Relaxed surfaces of BiCaNaMoO6 (Pna21)

Miller indices refer to the conventional cell with roughly a = 12.2 Å, b = 9.1 Å, c = 5.6 Å. A slab's termination, or an adsorbate's site, needn't be the most stable one. Unless it was free, the lattice is the bulk crystal's, which may come from another functional.

A (100) slab (4 Bi, 4 Ca, 4 Mo, 4 Na and 24 O atoms), relaxed in r2SCAN with the first 16 atoms held:
40
Lattice="5.6256 0 0 0 8.9288 0 0 0 28.0011" pbc="T T F"
O 0.276 4.731 11.596
Bi 1.32 0.057 11.88
Ca 4.09 2.762 11.946
Na 4.09 6.391 12.27
O 2.847 4.475 13.015
Mo 1.08 4.547 13.171
O 3.404 1.427 13.797
O 0.415 3.05 13.81
O 0.591 5.892 14.204
O 3.228 7.514 14.191
Mo 3.893 0.083 14.83
O 0.034 0.011 14.986
Na 1.278 1.926 15.731
Bi 4.133 4.521 16.121
Ca 1.277 7.227 16.055
O 3.089 0.267 16.405
O 3.279 3.024 7.81
O 3.052 5.919 8.123
Mo 3.842 4.433 8.648
O 0.007 4.517 8.732
Na 1.352 2.611 9.421
Bi 4.108 8.881 9.817
Ca 1.368 6.037 9.866
O 3.121 4.272 10.291
O 2.697 1.322 10.814
O 5.487 1.358 10.802
O 5.571 7.612 10.79
O 2.711 7.594 10.905
O 5.524 3.13 17.096
O 2.758 3.147 17.211
O 2.674 5.822 17.199
O 5.51 5.787 17.187
O 0.308 8.737 17.71
Ca 4.18 1.573 18.135
Bi 1.295 4.417 18.184
Na 4.164 7.075 18.58
O 2.819 0.053 19.269
Mo 1.029 8.898 19.353
O 0.239 1.455 19.878
O 0.466 7.489 20.191

A (110) slab (8 Bi, 8 Ca, 8 Mo, 8 Na and 48 O atoms), relaxed in r2SCAN with the first 34 atoms held:
80
Lattice="5.6256 0 0 0 15.4214 0 0 0 29.1591" pbc="T T F"
O 3.228 11.884 11.717
O 2.707 0.814 11.985
O 5.491 0.784 12.049
O 2.678 8.5 12.046
O 5.52 8.43 12.053
Na 1.278 2.621 12.191
Ca 1.277 10.198 12.561
Mo 3.893 4.423 13.172
O 0.034 4.338 13.321
O 0.034 12.061 13.339
Mo 3.893 12.23 13.307
Ca 4.09 0.712 13.822
Na 4.09 8.028 13.827
O 3.404 13.851 13.805
O 3.089 3.033 13.934
O 3.228 5.811 14.023
O 3.089 11.053 14.369
O 0.276 9.538 14.79
O 0.415 14.78 15.136
O 0.276 2.137 15.225
Ca 1.277 4.458 15.337
Na 1.278 12.563 15.332
O 0.591 6.74 15.354
O 2.847 0.832 15.838
O 2.847 8.53 15.82
Mo 1.08 8.361 15.852
Mo 1.08 0.746 15.987
Ca 4.09 10.393 16.598
Na 4.09 2.548 16.968
O 2.678 4.385 17.11
O 5.491 12.091 17.113
O 2.707 12.161 17.106
O 5.52 4.355 17.174
O 0.415 8.707 17.442
O 0.086 4.466 7.621
O 0.699 1.535 7.887
O 0.649 9.515 7.923
O 0.543 12.491 7.909
Na 1.182 7.328 8.118
Ca 1.075 14.686 8.2
Mo 0.969 3.207 8.478
O 2.691 3.579 8.506
Mo 1.161 11 8.707
O 2.905 11.051 8.744
Ca 4.15 5.116 9.424
Na 4.167 12.663 9.717
O 2.724 6.948 9.775
O 2.601 14.69 9.783
O 5.484 6.879 9.874
O 5.41 14.578 9.964
O 0.3 3.357 10.114
Bi 4.097 0.833 10.324
Bi 4.147 8.576 10.375
O 0.536 10.987 10.384
O 3.369 4.45 11.491
Bi 1.341 6.851 11.482
Bi 1.305 14.614 11.588
Bi 4.117 5.977 17.571
O 0.556 0.72 17.668
Bi 4.154 13.74 17.677
Bi 1.284 4.337 18.835
O 3.349 9.604 18.775
Bi 1.335 12.015 18.784
O 3.113 1.812 19.045
O 2.597 6.013 19.195
O 2.672 13.712 19.285
O 5.414 5.901 19.376
Na 1.355 7.928 19.442
O 5.536 13.643 19.384
Ca 1.338 0.054 19.735
O 0.093 9.54 20.415
Mo 3.974 9.591 20.452
O 5.503 1.591 20.653
Mo 3.782 1.963 20.681
Ca 3.888 5.905 20.96
Na 3.995 13.263 21.041
O 3.462 11.076 21.236
O 3.512 3.635 21.272
O 3.356 8.1 21.251
O 2.898 0.704 21.538
